Relaxed crystal structures

NiTa2N2 (I4/mmm), relaxed in r2SCAN:
{"group": "I4/mmm", "cell": {"a": 2.982, "c": 12.24}, "sites": [["Ni", "2a", 0, 0, 0], ["Ta", "4e", 0, 0, 0.3615], ["N", "4e", 0, 0, 0.1766]]}

Ta2NiC2 (I4/mmm), relaxed in r2SCAN:
{"group": "I4/mmm", "cell": {"a": 3.125, "c": 11.59}, "sites": [["Ni", "2a", 0, 0, 0], ["Ta", "4e", 0, 0, 0.3475], ["C", "4e", 0, 0, 0.163]]}

W2NiC2 (I4/mmm), relaxed in r2SCAN:
{"group": "I4/mmm", "cell": {"a": 3.057, "c": 11.621}, "sites": [["Ni", "2a", 0, 0, 0], ["W", "4e", 0, 0, 0.3399], ["C", "4e", 0, 0, 0.1596]]}

W2NiC2 (I4/mmm), no spin, relaxed in r2SCAN:
{"group": "I4/mmm", "cell": {"a": 3.057, "c": 11.621}, "sites": [["Ni", "2a", 0, 0, 0], ["W", "4e", 0, 0, 0.3399], ["C", "4e", 0, 0, 0.1596]]}

NiV2N2 (I4/mmm), relaxed in r2SCAN:
{"group": "I4/mmm", "cell": {"a": 2.918, "c": 11.207}, "sites": [["Ni", "2a", 0, 0, 0], ["V", "4e", 0, 0, 0.339], ["N", "4e", 0, 0, 0.1633]]}

NiV2N2 (I4/mmm), no spin, relaxed in r2SCAN:
{"group": "I4/mmm", "cell": {"a": 2.86, "c": 11.481}, "sites": [["Ni", "2a", 0, 0, 0], ["V", "4e", 0, 0, 0.3355], ["N", "4e", 0, 0, 0.1605]]}

V2NiC2 (I4/mmm), relaxed in r2SCAN:
{"group": "I4/mmm", "cell": {"a": 2.905, "c": 11.428}, "sites": [["Ni", "2a", 0, 0, 0], ["V", "4e", 0, 0, 0.3368], ["C", "4e", 0, 0, 0.1625]]}

W2NiB2 (I4/mmm), relaxed in r2SCAN:
{"group": "I4/mmm", "cell": {"a": 3.101, "c": 11.787}, "sites": [["Ni", "2a", 0, 0, 0], ["W", "4e", 0, 0, 0.3443], ["B", "4e", 0, 0, 0.1627]]}

NiTi2N2 (I4/mmm), relaxed in r2SCAN:
{"group": "I4/mmm", "cell": {"a": 2.961, "c": 11.396}, "sites": [["Ni", "2a", 0, 0, 0], ["Ti", "4e", 0, 0, 0.3469], ["N", "4e", 0, 0, 0.164]]}

NiNb2N2 (I4/mmm), relaxed in r2SCAN:
{"group": "I4/mmm", "cell": {"a": 3.07, "c": 11.573}, "sites": [["Ni", "2a", 0, 0, 0], ["Nb", "4e", 0, 0, 0.3577], ["N", "4e", 0, 0, 0.1641]]}
